Relaxed structures: R-3 CrBr3(0001) on Pnma SrH2(001)

2 cells of CrBr3(0001) on 3 of SrH2(001), with [1-210] along [100]; the film is strained by +4.9% and −0.1% in the plane and −2.7% along its normal. The learned potential PET-MAD placed the film on the substrate, for up to three pairs of terminations. DFT then relaxed up to 6 Å on each side of the interface, with the rest of the substrate held and the rest of the film rigid, and the same atoms of each slab alone.

The interface (36 Br, 12 Cr, 60 H and 30 Sr atoms), relaxed in r2SCAN+rVV10:
138
Lattice="0 6.319 0 -11.494 0 0 0 0 48" pbc="T T F"
H -10.528 6.107 7.106
H -6.697 6.107 7.106
H -2.866 6.107 7.106
Sr -8.618 4.748 7.501
Sr -4.787 4.748 7.501
Sr -0.955 4.748 7.501
H -8.62 2.343 7.557
H -4.789 2.343 7.557
H -0.958 2.343 7.557
H -10.537 4.014 8.74
H -6.705 4.014 8.74
H -2.874 4.014 8.74
Sr -10.535 1.609 8.895
Sr -6.704 1.609 8.895
Sr -2.872 1.609 8.895
H -8.623 6.146 9.522
H -4.792 6.146 9.522
H -0.961 6.146 9.522
H -8.622 3.001 10.524
H -4.791 3.001 10.524
H -0.96 3.001 10.524
Sr -10.536 4.798 10.997
Sr -6.704 4.798 10.997
Sr -2.873 4.798 10.997
H -10.536 0.925 11.27
H -6.705 0.925 11.27
H -2.873 0.925 11.27
H -8.62 5.398 12.295
H -4.789 5.398 12.295
H -0.958 5.398 12.295
Sr -8.62 1.513 12.597
Sr -4.789 1.513 12.597
Sr -0.958 1.513 12.597
H -10.536 3.328 13.075
H -6.705 3.328 13.075
H -2.874 3.328 13.075
H -10.536 0.169 14.122
H -6.705 0.169 14.122
H -2.874 0.169 14.122
Sr -8.62 4.673 14.6
Sr -4.789 4.673 14.6
Sr -0.958 4.673 14.6
H -8.62 2.239 14.902
H -4.789 2.239 14.902
H -0.958 2.239 14.902
H -10.536 4.08 15.938
H -6.705 4.08 15.938
H -2.874 4.08 15.938
Sr -10.536 1.646 16.24
Sr -6.705 1.646 16.24
Sr -2.874 1.646 16.24
H -8.62 6.15 16.718
H -4.789 6.15 16.718
H -0.958 6.15 16.718
H -8.62 2.991 17.765
H -4.789 2.991 17.765
H -0.958 2.991 17.765
Sr -10.536 4.806 18.243
Sr -6.705 4.806 18.243
Sr -2.874 4.806 18.243
H -10.536 0.921 18.545
H -6.705 0.921 18.545
H -2.874 0.921 18.545
H -8.621 5.386 19.578
H -4.79 5.388 19.573
H -0.958 5.387 19.574
Sr -8.621 1.519 19.862
Sr -4.79 1.519 19.863
Sr -0.958 1.519 19.864
H -10.537 3.317 20.337
H -6.706 3.316 20.337
H -2.874 3.32 20.34
H -10.537 0.205 21.298
H -6.71 0.205 21.294
H -2.874 0.207 21.288
Sr -8.624 4.709 21.924
Sr -4.792 4.71 21.91
Sr -0.96 4.71 21.913
H -8.625 2.307 22.147
H -4.79 2.314 22.142
H -0.961 2.314 22.144
H -10.543 4.002 23.262
H -6.703 4.001 23.259
H -2.877 4.009 23.278
Sr -10.54 1.586 23.396
Sr -6.708 1.586 23.392
Sr -2.877 1.585 23.389
H -8.623 0.163 23.629
H -4.789 0.18 23.572
H -0.967 0.18 23.577
Br -4.921 2.653 26.091
Br -0.856 2.652 26.086
Br -8.632 2.849 26.125
Br -10.71 5.824 26.163
Br -6.558 5.829 26.16
Br -2.891 5.982 26.152
Cr -4.777 0.593 27.571
Cr -1 0.593 27.566
Cr -10.547 3.781 27.585
Cr -6.724 3.782 27.578
Br -2.885 1.538 28.96
Br -10.718 1.711 28.977
Br -6.558 1.719 28.977
Br -8.622 4.682 28.977
Br -4.937 4.86 28.991
Br -0.847 4.871 28.994
Br -8.745 2.612 32.18
Br -4.703 2.621 32.18
Br -0.985 2.79 32.18
Br -10.45 5.78 32.18
Br -2.998 5.772 32.18
Br -6.732 5.949 32.18
Cr -8.642 0.568 33.58
Cr -4.811 0.568 33.572
Cr -10.558 3.728 33.572
Cr -2.895 3.728 33.58
Br -6.722 1.506 34.973
Br -10.456 1.683 34.973
Br -3.003 1.675 34.973
Br -0.975 4.665 34.973
Br -8.75 4.834 34.973
Br -4.708 4.843 34.973
Br -8.535 2.621 38.139
Br -1.082 2.612 38.139
Br -4.816 2.79 38.139
Br -6.829 5.772 38.139
Br -2.788 5.78 38.139
Br -10.563 5.949 38.139
Cr -8.642 0.568 39.531
Cr -0.98 0.568 39.539
Cr -6.727 3.728 39.539
Cr -2.895 3.728 39.531
Br -10.553 1.506 40.931
Br -6.834 1.675 40.931
Br -2.793 1.683 40.931
Br -4.806 4.665 40.931
Br -8.54 4.843 40.931
Br -1.087 4.834 40.931

The strained slab of R-3 CrBr3(0001) alone (36 Br and 12 Cr atoms), relaxed in r2SCAN+rVV10:
48
Lattice="0 6.319 0 -11.494 0 0 0 0 28" pbc="T T F"
Br -4.965 2.665 6.61
Br -0.81 2.668 6.61
Br -8.639 2.856 6.632
Br -10.711 5.825 6.611
Br -6.556 5.828 6.609
Br -2.891 6.016 6.632
Cr -4.786 0.613 8.034
Cr -0.992 0.613 8.028
Cr -10.533 3.773 8.034
Cr -6.739 3.772 8.028
Br -2.884 1.538 9.426
Br -10.706 1.71 9.447
Br -6.57 1.717 9.446
Br -8.631 4.698 9.426
Br -4.96 4.869 9.447
Br -0.824 4.877 9.446
Br -8.739 2.653 12.604
Br -4.697 2.662 12.604
Br -0.979 2.831 12.604
Br -10.444 5.821 12.604
Br -2.992 5.813 12.604
Br -6.726 5.99 12.604
Cr -8.636 0.609 14.004
Cr -4.805 0.609 13.996
Cr -10.552 3.768 13.996
Cr -2.889 3.768 14.004
Br -6.715 1.546 15.396
Br -10.45 1.724 15.396
Br -2.997 1.716 15.396
Br -0.969 4.706 15.396
Br -8.744 4.875 15.396
Br -4.702 4.884 15.396
Br -8.529 2.662 18.562
Br -1.076 2.653 18.562
Br -4.81 2.831 18.562
Br -6.823 5.813 18.562
Br -2.782 5.821 18.562
Br -10.557 5.99 18.562
Cr -8.636 0.609 19.955
Cr -0.974 0.609 19.963
Cr -6.721 3.768 19.963
Cr -2.889 3.768 19.955
Br -10.547 1.546 21.355
Br -6.828 1.716 21.355
Br -2.787 1.724 21.355
Br -4.8 4.706 21.355
Br -8.534 4.884 21.355
Br -1.081 4.875 21.355
